Relaxed structures: Fr3FeF6

Films of Fr3FeF6 with (110) faces were cut to different thicknesses. Each has the bulk's composition, and bare surfaces. Indices refer to the conventional cell of the ordered crystal (Fm-3m). The in-plane lattice was held at the bulk's, and all atoms relaxed.

The (110) surface of Fr3FeF6 (Fm-3m), 6.8 Å film, spin-polarized, relaxed in HSE06:
20
Lattice="6.862 0 0 0 9.7043 0 0 0 19.1365" pbc="T T F"
F 1.978 0 7.052
F 4.884 0 7.052
Fr 3.431 4.852 7.399
Fr 0 2.075 8.004
Fr 0 7.629 8.004
Fe 3.431 0 8.277
F 3.431 1.973 8.292
F 3.431 7.731 8.292
F 1.36 4.852 9.38
F 5.502 4.852 9.38
F 2.071 0 9.757
F 4.791 0 9.757
F 0 2.879 10.844
F 0 6.825 10.844
Fe 0 4.852 10.86
Fr 3.431 2.777 11.132
Fr 3.431 6.927 11.132
Fr 0 0 11.737
F 1.453 4.852 12.085
F 5.409 4.852 12.085

The (110) surface of Fr3FeF6 (Fm-3m), 6.8 Å film, spin-polarized, relaxed in PBEsol:
20
Lattice="6.7657 0 0 0 9.5681 0 0 0 19.1365" pbc="T T F"
F 1.922 0 7.056
F 4.844 0 7.056
Fr 3.383 4.784 7.402
Fr 0 2.046 8.057
Fr 0 7.522 8.057
Fe 3.383 0 8.268
F 3.383 1.979 8.277
F 3.383 7.589 8.277
F 1.359 4.784 9.373
F 5.406 4.784 9.373
F 2.023 0 9.763
F 4.742 0 9.763
F 0 2.805 10.859
Fe 0 4.784 10.869
F 0 6.763 10.859
Fr 3.383 2.738 11.079
Fr 3.383 6.83 11.079
Fr 0 0 11.735
F 1.461 4.784 12.081
F 5.305 4.784 12.081

The (110) surface of Fr3FeF6 (Fm-3m), 6.8 Å film, spin-polarized, relaxed in r2SCAN:
20
Lattice="6.8126 0 0 0 9.6344 0 0 0 19.1365" pbc="T T F"
F 1.953 0 7.03
F 4.86 0 7.03
Fr 3.406 4.817 7.38
Fr 0 2.067 8.036
Fr 0 7.568 8.036
Fe 3.406 0 8.253
F 3.406 1.975 8.265
F 3.406 7.66 8.265
F 1.362 4.817 9.399
F 5.45 4.817 9.399
F 2.044 0 9.738
F 4.769 0 9.738
F 0 2.843 10.872
Fe 0 4.817 10.884
F 0 6.792 10.872
Fr 3.406 2.75 11.1
Fr 3.406 6.884 11.1
Fr 0 0 11.757
F 1.454 4.817 12.106
F 5.359 4.817 12.106

The (110) surface of Fr3FeF6 (Fm-3m), 6.8 Å film, spin-polarized, relaxed in r2SCAN+rVV10:
20
Lattice="6.7508 0 0 0 9.5471 0 0 0 19.1365" pbc="T T F"
F 1.925 0 7.016
F 4.825 0 7.016
Fr 3.375 4.774 7.374
Fr 0 2.055 8.053
Fr 0 7.492 8.053
Fe 3.375 0 8.238
F 3.375 1.97 8.256
F 3.375 7.577 8.256
F 1.362 4.774 9.417
F 5.389 4.774 9.417
F 2.013 0 9.719
F 4.737 0 9.719
F 0 2.803 10.881
Fe 0 4.774 10.899
F 0 6.744 10.881
Fr 3.375 2.718 11.084
Fr 3.375 6.829 11.084
Fr 0 0 11.762
F 1.45 4.774 12.121
F 5.301 4.774 12.121

The (110) surface of Fr3FeF6 (Fm-3m), 10.1 Å film, spin-polarized, relaxed in HSE06:
30
Lattice="6.862 0 0 0 9.7043 0 0 0 22.5194" pbc="T T F"
F 1.95 0 6.678
F 4.912 0 6.678
Fr 0 2.029 7.84
Fr 3.431 4.852 7.782
Fr 0 7.675 7.84
Fe 3.431 0 7.882
F 3.431 1.969 7.992
F 3.431 7.735 7.992
F 2.065 0 9.32
F 4.797 0 9.32
F 1.388 4.852 9.859
F 5.474 4.852 9.859
Fr 0 0 11.26
Fr 3.431 2.385 11.26
F 0 2.915 11.26
Fe 0 4.852 11.26
F 0 6.789 11.26
Fr 3.431 7.32 11.26
F 1.388 4.852 12.661
F 5.474 4.852 12.661
F 2.065 0 13.199
F 4.797 0 13.199
F 3.431 1.969 14.528
F 3.431 7.735 14.528
Fe 3.431 0 14.637
Fr 0 2.029 14.68
Fr 3.431 4.852 14.738
Fr 0 7.675 14.68
F 1.95 0 15.841
F 4.912 0 15.841

The (110) surface of Fr3FeF6 (Fm-3m), 10.1 Å film, spin-polarized, relaxed in PBEsol:
30
Lattice="6.7657 0 0 0 9.5681 0 0 0 22.5194" pbc="T T F"
F 1.889 0 6.733
F 4.877 0 6.733
Fr 3.383 4.784 7.804
Fe 3.383 0 7.909
Fr 0 2.008 7.977
Fr 0 7.56 7.977
F 3.383 1.968 8.054
F 3.383 7.6 8.054
F 2.023 0 9.371
F 4.743 0 9.371
F 1.385 4.784 9.853
F 5.381 4.784 9.853
Fr 0 0 11.26
Fr 3.383 2.331 11.26
F 0 2.847 11.26
Fe 0 4.784 11.26
F 0 6.721 11.26
Fr 3.383 7.237 11.26
F 1.385 4.784 12.666
F 5.381 4.784 12.666
F 2.023 0 13.148
F 4.743 0 13.148
Fr 0 2.008 14.542
F 3.383 1.968 14.465
Fr 0 7.56 14.542
F 3.383 7.6 14.465
Fe 3.383 0 14.61
Fr 3.383 4.784 14.715
F 1.889 0 15.786
F 4.877 0 15.786

The (110) surface of Fr3FeF6 (Fm-3m), 10.1 Å film, spin-polarized, relaxed in r2SCAN:
30
Lattice="6.8126 0 0 0 9.6344 0 0 0 22.5194" pbc="T T F"
F 1.918 0 6.712
F 4.894 0 6.712
Fr 3.406 4.817 7.768
Fe 3.406 0 7.899
Fr 0 2.047 7.948
Fr 0 7.587 7.948
F 3.406 1.967 8.032
F 3.406 7.668 8.032
F 2.049 0 9.351
F 4.763 0 9.351
F 1.384 4.817 9.855
F 5.429 4.817 9.855
Fr 0 0 11.26
Fr 3.406 2.358 11.26
F 0 2.882 11.26
Fe 0 4.817 11.26
F 0 6.752 11.26
Fr 3.406 7.276 11.26
F 1.384 4.817 12.665
F 5.429 4.817 12.665
F 2.049 0 13.168
F 4.763 0 13.168
F 3.406 1.967 14.487
F 3.406 7.668 14.487
Fe 3.406 0 14.621
Fr 0 2.047 14.571
Fr 0 7.587 14.571
Fr 3.406 4.817 14.752
F 1.918 0 15.807
F 4.894 0 15.807

The (110) surface of Fr3FeF6 (Fm-3m), 10.1 Å film, spin-polarized, relaxed in r2SCAN+rVV10:
30
Lattice="6.7508 0 0 0 9.5471 0 0 0 22.5194" pbc="T T F"
F 1.885 0 6.737
F 4.866 0 6.737
Fr 3.375 4.774 7.747
Fe 3.375 0 7.916
Fr 0 2.05 7.997
Fr 0 7.497 7.997
F 3.375 1.961 8.059
F 3.375 7.586 8.059
F 2.032 0 9.372
F 4.719 0 9.372
F 1.379 4.774 9.855
F 5.372 4.774 9.855
Fr 0 0 11.26
Fr 3.375 2.346 11.26
F 0 2.846 11.26
Fe 0 4.774 11.26
F 0 6.701 11.26
Fr 3.375 7.201 11.26
F 1.379 4.774 12.665
F 5.372 4.774 12.665
F 2.032 0 13.148
F 4.719 0 13.148
F 3.375 1.961 14.46
Fr 0 2.05 14.522
Fr 0 7.497 14.522
F 3.375 7.586 14.46
Fe 3.375 0 14.603
Fr 3.375 4.774 14.772
F 1.885 0 15.782
F 4.866 0 15.782

The (110) surface of Fr3FeF6 (Fm-3m), 13.5 Å film, spin-polarized, relaxed in HSE06:
40
Lattice="6.862 0 0 0 9.7043 0 0 0 25.9022" pbc="T T F"
F 1.97 0 6.739
F 4.892 0 6.739
Fr 3.431 4.852 7.29
Fr 0 2.04 7.842
Fr 0 7.664 7.842
Fe 3.431 0 7.952
F 3.431 1.978 8.011
F 3.431 7.726 8.011
F 1.374 4.852 9.336
F 5.488 4.852 9.336
F 2.071 0 9.422
F 4.79 0 9.422
F 0 2.901 10.761
Fe 0 4.852 10.77
F 0 6.803 10.761
Fr 3.431 2.546 10.924
Fr 3.431 7.159 10.924
Fr 0 0 11.569
F 1.423 4.852 12.089
F 5.439 4.852 12.089
F 2.008 0 13.813
F 4.854 0 13.813
Fr 3.431 4.852 14.333
Fr 0 2.306 14.978
Fr 0 7.398 14.978
Fe 3.431 0 15.133
F 3.431 1.951 15.141
F 3.431 7.753 15.141
F 1.359 4.852 16.48
F 5.502 4.852 16.48
F 2.057 0 16.566
F 4.805 0 16.566
F 0 2.874 17.891
Fe 0 4.852 17.95
F 0 6.83 17.891
Fr 3.431 2.812 18.06
Fr 3.431 6.892 18.06
Fr 0 0 18.612
F 1.461 4.852 19.163
F 5.401 4.852 19.163

The (110) surface of Fr3FeF6 (Fm-3m), 13.5 Å film, spin-polarized, relaxed in PBEsol:
40
Lattice="6.7657 0 0 0 9.5681 0 0 0 25.9022" pbc="T T F"
F 1.919 0 6.786
F 4.847 0 6.786
Fr 3.383 4.784 7.314
Fr 0 2.005 7.932
Fr 0 7.563 7.932
Fe 3.383 0 7.989
F 3.383 1.982 8.055
F 3.383 7.586 8.055
F 1.373 4.784 9.337
F 5.392 4.784 9.337
F 2.02 0 9.473
F 4.745 0 9.473
F 0 2.831 10.78
Fe 0 4.784 10.78
F 0 6.737 10.78
Fr 3.383 2.527 10.916
Fr 3.383 7.041 10.916
Fr 0 0 11.599
F 1.433 4.784 12.087
F 5.332 4.784 12.087
F 1.95 0 13.816
F 4.816 0 13.816
Fr 3.383 4.784 14.303
Fr 0 2.257 14.986
Fr 0 7.311 14.986
Fe 3.383 0 15.122
F 3.383 1.953 15.122
F 3.383 7.615 15.122
F 1.363 4.784 16.429
F 5.403 4.784 16.429
F 2.01 0 16.565
F 4.756 0 16.565
F 0 2.802 17.847
F 0 6.766 17.847
Fe 0 4.784 17.913
Fr 3.383 2.779 17.97
Fr 3.383 6.789 17.97
Fr 0 0 18.589
F 1.464 4.784 19.116
F 5.301 4.784 19.116

The (110) surface of Fr3FeF6 (Fm-3m), 13.5 Å film, spin-polarized, relaxed in r2SCAN:
40
Lattice="6.8126 0 0 0 9.6344 0 0 0 25.9022" pbc="T T F"
F 1.946 0 6.77
F 4.867 0 6.77
Fr 3.406 4.817 7.333
Fr 0 2.036 7.927
Fr 0 7.598 7.927
Fe 3.406 0 7.979
F 3.406 1.976 8.059
F 3.406 7.659 8.059
F 1.375 4.817 9.4
F 5.438 4.817 9.4
F 2.045 0 9.452
F 4.767 0 9.452
F 0 2.868 10.832
Fe 0 4.817 10.83
F 0 6.767 10.832
Fr 3.406 2.505 10.985
Fr 3.406 7.13 10.985
Fr 0 0 11.573
F 1.416 4.817 12.154
F 5.396 4.817 12.154
F 1.99 0 13.749
F 4.823 0 13.749
Fr 3.406 4.817 14.329
Fr 0 2.313 14.917
Fr 0 7.322 14.917
Fe 3.406 0 15.073
F 3.406 1.949 15.071
F 3.406 7.685 15.071
F 1.361 4.817 16.45
F 5.452 4.817 16.45
F 2.032 0 16.503
F 4.781 0 16.503
F 0 2.841 17.843
F 0 6.793 17.843
Fe 0 4.817 17.923
Fr 3.406 2.781 17.975
Fr 3.406 6.854 17.975
Fr 0 0 18.569
F 1.46 4.817 19.132
F 5.352 4.817 19.132

The (110) surface of Fr3FeF6 (Fm-3m), 13.5 Å film, spin-polarized, relaxed in r2SCAN+rVV10:
40
Lattice="6.7508 0 0 0 9.5471 0 0 0 25.9022" pbc="T T F"
F 1.916 0 6.814
F 4.835 0 6.814
Fr 3.375 4.774 7.387
Fe 3.375 0 8.02
Fr 0 2.031 7.997
Fr 0 7.516 7.997
F 3.375 1.97 8.119
F 3.375 7.577 8.119
F 2.02 0 9.491
F 4.731 0 9.491
F 1.375 4.774 9.465
F 5.376 4.774 9.465
F 0 2.83 10.896
Fe 0 4.774 10.883
F 0 6.717 10.896
Fr 3.375 2.445 11.064
Fr 3.375 7.103 11.064
Fr 0 0 11.577
F 1.4 4.774 12.217
F 5.351 4.774 12.217
F 1.975 0 13.685
F 4.776 0 13.685
Fr 3.375 4.774 14.325
Fr 0 2.329 14.838
Fr 0 7.218 14.838
Fe 3.375 0 15.019
F 3.375 1.944 15.006
F 3.375 7.604 15.006
F 2 0 16.437
F 4.751 0 16.437
F 1.356 4.774 16.411
F 5.395 4.774 16.411
F 0 2.804 17.783
F 0 6.743 17.783
Fr 3.375 2.743 17.906
Fe 0 4.774 17.882
Fr 3.375 6.805 17.906
Fr 0 0 18.515
F 1.459 4.774 19.088
F 5.292 4.774 19.088
